Relaxed structures: C2/c CaAl4O7(100) on P42/mnm GeO2(101)

1 cell of CaAl4O7(100) on 2 of GeO2(101), with [001] along [10-1]; the film is strained by −0.7% and −3.4% in the plane and +1.6% along its normal. The learned potential PET-MAD placed the film on the substrate, for up to three pairs of terminations. DFT then relaxed up to 6 Å on each side of the interface, with the rest of the substrate held and the rest of the film rigid, and the same atoms of each slab alone.

The strained slab of C2/c CaAl4O7(100) alone (24 Al, 6 Ca and 42 O atoms), relaxed in r2SCAN+rVV10:
72
Lattice="0 5.2558 0 -8.7991 0 0 0 0 32" pbc="T T F"
O -4.468 0.305 7.02
Ca -2.313 1.124 7.314
O -0.26 0.097 7.862
O -6.916 2.125 7.949
Al -5.449 1.33 8.106
O -0.95 2.587 8.14
Al -4.291 4.322 8.325
Al -8.399 1.541 8.562
O -4.257 2.565 8.79
Al -1.06 4.157 8.797
O -2.688 4.736 8.764
O -5.561 5.177 9.21
O -8.476 1.326 10.398
O -0.577 3.952 10.478
Al -3.845 2.571 10.673
Al -5.451 5.22 10.945
O -2.361 1.899 11.251
O -5.067 1.573 11.409
Al -0.718 2.415 11.36
O -4.14 4.145 11.354
Al -8.47 5.103 11.417
O -6.862 4.638 11.693
Ca -2.993 0.237 12.879
O -0.531 0.223 12.879
O -8.764 2.852 12.886
Ca -6.296 2.871 12.879
O -4.165 1.588 14.334
O -5.141 4.213 14.338
Al -8.523 0.742 14.351
O -6.888 1.25 14.383
Al -0.774 3.362 14.358
O -2.408 3.877 14.385
Al -5.423 0.549 14.961
Al -3.877 3.177 14.959
O -0.784 1.818 15.275
O -8.515 4.451 15.272
O -5.179 0.44 16.728
O -4.105 3.073 16.727
Al -1.014 1.706 17.041
Al -8.271 4.334 17.036
O -2.487 1.006 17.613
Al -4.117 1.53 17.637
O -6.803 3.631 17.61
Al -5.172 4.151 17.642
O -8.553 0.667 17.667
O -0.726 3.294 17.67
Ca -7.393 2.014 19.119
O -4.931 2 19.12
O -4.364 4.628 19.127
Ca -1.896 4.647 19.12
O -6.832 0.234 20.29
O -0.748 0.745 20.635
Al -4.175 2.469 20.639
O -8.629 3.314 20.584
Al -5.225 5.035 20.582
O -2.533 2.985 20.749
Al -8.243 4.922 21.054
Al -1.046 2.315 21.326
O -4.315 0.927 21.519
O -5.221 3.555 21.598
O -8.126 4.977 22.787
O -2.195 0.156 23.229
Al -3.829 0.722 23.2
O -0.643 2.338 23.213
Al -5.295 3.341 23.438
Al -0.593 0.581 23.677
O -3.948 2.294 23.851
Al -8.24 3.566 23.888
O -6.782 2.759 24.045
O -4.626 4.782 24.139
Ca -2.555 3.746 24.657
O -0.409 4.59 24.98
